Relaxed structures: Fm-3m BaTe(100) on Pnma LaYO3(100)

6 cells of BaTe(100) on 3 of LaYO3(100), with [011] along [01-1]; the film is strained by +4.1% and −2.9% in the plane and +0.1% along its normal. The learned potential PET-MAD placed the film on the substrate, for up to three pairs of terminations. DFT then relaxed up to 6 Å on each side of the interface, with the rest of the substrate held and the rest of the film rigid, and the same atoms of each slab alone.

The interface (36 Ba, 36 La, 108 O, 36 Te and 36 Y atoms), relaxed in r2SCAN+rVV10:
252
Lattice="5.8676 8.4871 0 -11.7352 8.4871 0 0 0 50.4" pbc="T T F"
O -0.749 4.106 6.809
O -6.617 8.622 6.807
O -0.75 8.622 6.807
O 5.118 8.622 6.807
O -6.616 12.593 6.809
O -0.749 12.593 6.809
O -9.453 10.607 7.274
O -3.586 10.607 7.274
O 2.282 10.607 7.274
La -5.918 6.365 7.458
La -0.051 6.365 7.458
La -5.918 14.852 7.458
Y -2.766 4.144 7.669
Y -8.633 8.585 7.667
Y -2.766 8.585 7.667
Y 3.102 8.585 7.667
Y -8.634 12.631 7.669
Y -2.766 12.631 7.669
La 0.062 2.122 7.761
La -5.805 10.609 7.761
La 0.062 10.609 7.761
O -8.161 6.364 7.879
O -2.293 6.364 7.879
O 3.574 6.364 7.879
O -4.601 4.877 8.831
O 1.266 4.876 8.831
O -10.47 7.856 8.827
O -4.602 7.856 8.827
O 1.265 7.856 8.827
O -4.601 13.364 8.831
O -1.858 3.692 9.539
O -7.727 9.032 9.54
O -1.86 9.032 9.54
O 4.008 9.032 9.54
O -7.726 12.179 9.539
O -1.858 12.179 9.539
O 0.772 2.121 10.218
O -5.095 10.608 10.218
O 0.772 10.608 10.218
La -3.069 6.365 10.303
La 2.799 6.365 10.303
La -3.069 14.852 10.303
Y -5.836 4.232 10.623
Y 0.031 4.232 10.623
Y -11.706 8.497 10.622
Y -5.838 8.497 10.622
Y 0.029 8.497 10.622
Y -5.836 12.719 10.623
O -6.588 6.366 10.923
O -0.72 6.366 10.923
O -6.588 14.853 10.923
La -2.847 2.121 10.983
La -8.714 10.608 10.983
La -2.847 10.608 10.983
O -4.06 4.83 11.826
O 1.808 4.83 11.826
O -9.928 7.901 11.826
O -4.06 7.901 11.826
O 1.808 7.901 11.826
O -4.06 13.317 11.826
O -1.126 3.657 12.507
O -6.994 9.074 12.507
O -1.126 9.074 12.507
O 4.741 9.074 12.507
O -6.994 12.144 12.507
O -1.126 12.144 12.507
O -9.565 10.609 13.321
O -3.697 10.609 13.321
O 2.17 10.609 13.321
La -5.774 6.365 13.383
La 0.093 6.365 13.383
La -5.774 14.852 13.383
Y -2.934 4.244 13.685
Y 2.934 4.244 13.685
Y -8.801 8.487 13.685
Y -2.934 8.487 13.685
Y 2.934 8.487 13.685
Y -2.934 12.731 13.685
La -0.093 2.122 13.987
O -8.038 6.365 14.049
O -2.17 6.365 14.049
O 3.697 6.365 14.049
La -5.961 10.609 13.987
La -0.093 10.609 13.987
O -4.741 4.83 14.863
O 1.126 4.83 14.863
O -10.609 7.901 14.863
O -4.741 7.901 14.863
O 1.126 7.901 14.863
O -4.741 13.317 14.863
O -1.808 3.657 15.544
O -7.675 9.074 15.544
O -1.808 9.074 15.544
O 4.06 9.074 15.544
O -7.675 12.144 15.544
O -1.808 12.144 15.544
O 0.764 2.122 16.359
La -3.027 6.365 16.421
La 2.841 6.365 16.421
O -5.104 10.609 16.359
O 0.764 10.609 16.359
La -3.027 14.852 16.421
Y 0 0 16.723
Y -5.868 4.244 16.723
Y 0 4.244 16.723
Y -5.868 8.487 16.723
Y 0 8.487 16.723
Y -5.868 12.731 16.723
La -2.841 2.122 17.025
La -8.708 10.609 17.025
La -2.841 10.609 17.025
O -6.631 6.365 17.086
O -0.764 6.365 17.086
O -6.631 14.852 17.086
O -4.06 4.83 17.901
O 1.808 4.83 17.901
O -9.928 7.901 17.901
O -4.06 7.901 17.901
O 1.808 7.901 17.901
O -4.06 13.317 17.901
O -1.126 3.657 18.582
O -6.994 9.074 18.582
O -1.126 9.074 18.582
O 4.741 9.074 18.582
O -6.994 12.144 18.582
O -1.126 12.144 18.582
La 0.13 6.297 19.428
O 2.31 10.632 19.424
La -5.791 14.828 19.372
La -5.747 6.378 19.469
O -9.549 10.575 19.495
O -3.577 10.609 19.59
Y 2.958 8.477 19.721
Y -2.887 8.432 19.795
Y -8.773 8.467 19.77
Y -8.75 12.689 19.787
Y -2.862 4.274 19.853
Y -2.916 12.77 19.928
La -0.06 10.608 19.96
La -0.129 2.14 20.119
O 3.676 6.344 20.067
La -5.91 10.623 20.07
O -7.981 6.377 20.234
O -2.066 6.371 20.289
O -5.107 13 20.505
O 1.115 7.86 20.84
O -4.82 8.037 20.895
O 1.152 4.784 21.002
O -10.555 7.808 20.979
O -4.577 5.008 21.065
O -1.318 12.024 21.422
O -1.659 9.171 21.489
O 4.144 8.981 21.596
O -7.567 12.011 21.579
O -1.612 3.594 21.651
O -7.634 8.908 21.773
O 0.925 10.548 22.25
La 2.91 6.385 22.438
O 0.664 2.086 22.499
O -5.184 10.653 22.529
O -3.479 13.045 22.536
Y 0.085 8.449 22.609
Y -5.657 12.848 22.572
La -8.567 6.661 22.691
La -2.841 10.708 22.738
Y -5.782 16.797 22.743
Y -5.578 4.19 22.778
Y 0.195 4.27 22.901
La -2.88 6.303 22.87
Y -5.617 8.503 22.863
La 2.984 10.415 23.019
La -8.816 10.575 22.996
O -6.593 14.769 23.072
O -0.614 6.383 23.344
O -6.302 6.312 23.472
O 1.912 8.122 23.638
O 2.367 4.525 23.712
O -3.599 8.515 23.664
O -3.564 4.199 23.801
O -9.781 8.338 23.839
Te -0.482 10.792 25.503
Ba 0.442 7.142 25.844
Te -7.071 9.601 25.838
Ba -7.829 13.254 25.919
Te -4.189 13.482 25.983
Ba -6.532 5.973 26.088
Te 3.851 8.348 26.14
Te 0.438 3.557 26.175
Ba -3.719 9.878 26.195
Ba -2.951 3.331 26.315
Ba -10.383 8.556 26.293
Te -3.083 6.619 26.424
Te 0.251 7.352 29.537
Te -7.663 12.991 29.514
Ba 0.652 3.789 29.606
Te -6.655 5.906 29.58
Ba 3.653 8.062 29.605
Ba -7.129 9.484 29.604
Te -3.718 10.141 29.648
Ba -0.322 10.826 29.621
Ba -4.227 13.653 29.556
Te -2.812 3.083 29.718
Ba -3.185 6.623 29.733
Te -10.494 8.721 29.725
Ba -2.737 3.081 33.126
Te 0.685 3.789 33.126
Ba -6.649 5.91 33.126
Te -3.226 6.618 33.126
Ba 0.196 7.325 33.126
Te 3.619 8.032 33.126
Ba -10.561 8.739 33.126
Te -7.138 9.447 33.126
Ba -3.715 10.154 33.126
Te -0.293 10.861 33.126
Ba -7.627 12.983 33.126
Te -4.204 13.69 33.126
Te -2.737 3.081 36.64
Ba 0.685 3.789 36.64
Te -6.649 5.91 36.64
Ba -3.226 6.618 36.64
Te 0.196 7.325 36.64
Ba 3.619 8.032 36.64
Te -10.561 8.739 36.64
Ba -7.138 9.447 36.64
Te -3.715 10.154 36.64
Ba -0.293 10.861 36.64
Te -7.627 12.983 36.64
Ba -4.204 13.69 36.64
Te 0.686 3.792 40.135
Te -3.226 6.621 40.135
Te 3.619 8.035 40.135
Te -7.138 9.45 40.135
Te -0.292 10.864 40.135
Te -4.204 13.693 40.135
Ba -2.736 3.084 40.157
Ba -6.648 5.913 40.157
Ba 0.198 7.327 40.157
Ba -10.56 8.742 40.157
Ba -3.714 10.156 40.157
Ba -7.626 12.985 40.157
Ba 0.684 3.787 43.548
Ba -3.228 6.616 43.548
Ba 3.617 8.031 43.548
Ba -7.14 9.445 43.548
Ba -0.294 10.86 43.548
Ba -4.206 13.689 43.548
Te -2.74 3.083 43.629
Te -6.651 5.912 43.629
Te 0.194 7.327 43.629
Te -10.563 8.741 43.629
Te -3.718 10.156 43.629
Te -7.629 12.985 43.629

The strained slab of Fm-3m BaTe(100) alone (36 Ba and 36 Te atoms), relaxed in r2SCAN+rVV10:
72
Lattice="5.8676 8.4871 0 -11.7352 8.4871 0 0 0 30.72" pbc="T T F"
Te 0.696 3.784 6.612
Te -3.216 6.611 6.612
Te 3.629 8.027 6.613
Te -7.128 9.44 6.612
Te -0.283 10.856 6.612
Te -4.196 13.685 6.613
Ba -2.726 3.073 6.694
Ba -6.638 5.895 6.694
Ba 0.208 7.315 6.694
Ba -10.549 8.725 6.694
Ba -3.707 10.143 6.694
Ba -7.618 12.972 6.695
Te -2.727 3.076 10.108
Ba 0.697 3.783 10.085
Te -6.638 5.904 10.108
Ba -3.215 6.608 10.085
Te 0.207 7.32 10.108
Ba 3.63 8.027 10.086
Te -10.55 8.734 10.109
Ba -7.126 9.436 10.085
Te -3.705 10.149 10.108
Ba -0.283 10.852 10.085
Te -7.617 12.977 10.109
Ba -4.196 13.684 10.086
Ba -2.724 3.073 13.605
Te 0.699 3.78 13.605
Ba -6.636 5.902 13.605
Te -3.213 6.609 13.605
Ba 0.21 7.317 13.605
Te 3.632 8.024 13.605
Ba -10.547 8.731 13.605
Te -7.125 9.438 13.605
Ba -3.702 10.146 13.605
Te -0.279 10.853 13.605
Ba -7.614 12.975 13.605
Te -4.191 13.682 13.605
Te -2.724 3.073 17.119
Ba 0.699 3.78 17.119
Te -6.636 5.902 17.119
Ba -3.213 6.609 17.119
Te 0.21 7.317 17.119
Ba 3.632 8.024 17.119
Te -10.547 8.731 17.119
Ba -7.125 9.438 17.119
Te -3.702 10.146 17.119
Ba -0.279 10.853 17.119
Te -7.614 12.975 17.119
Ba -4.191 13.682 17.119
Ba -2.723 3.075 20.636
Te 0.699 3.784 20.614
Ba -6.634 5.904 20.636
Te -3.213 6.612 20.614
Ba 0.211 7.319 20.636
Te 3.633 8.027 20.614
Ba -10.546 8.733 20.636
Te -7.124 9.442 20.614
Ba -3.701 10.148 20.636
Te -0.279 10.856 20.614
Ba -7.612 12.977 20.636
Te -4.191 13.685 20.614
Ba 0.697 3.779 24.027
Ba -3.215 6.608 24.027
Ba 3.631 8.022 24.027
Ba -7.126 9.437 24.027
Ba -0.281 10.851 24.027
Ba -4.193 13.68 24.027
Te -2.726 3.075 24.108
Te -6.638 5.904 24.108
Te 0.208 7.318 24.108
Te -10.55 8.733 24.108
Te -3.704 10.147 24.108
Te -7.616 12.976 24.108
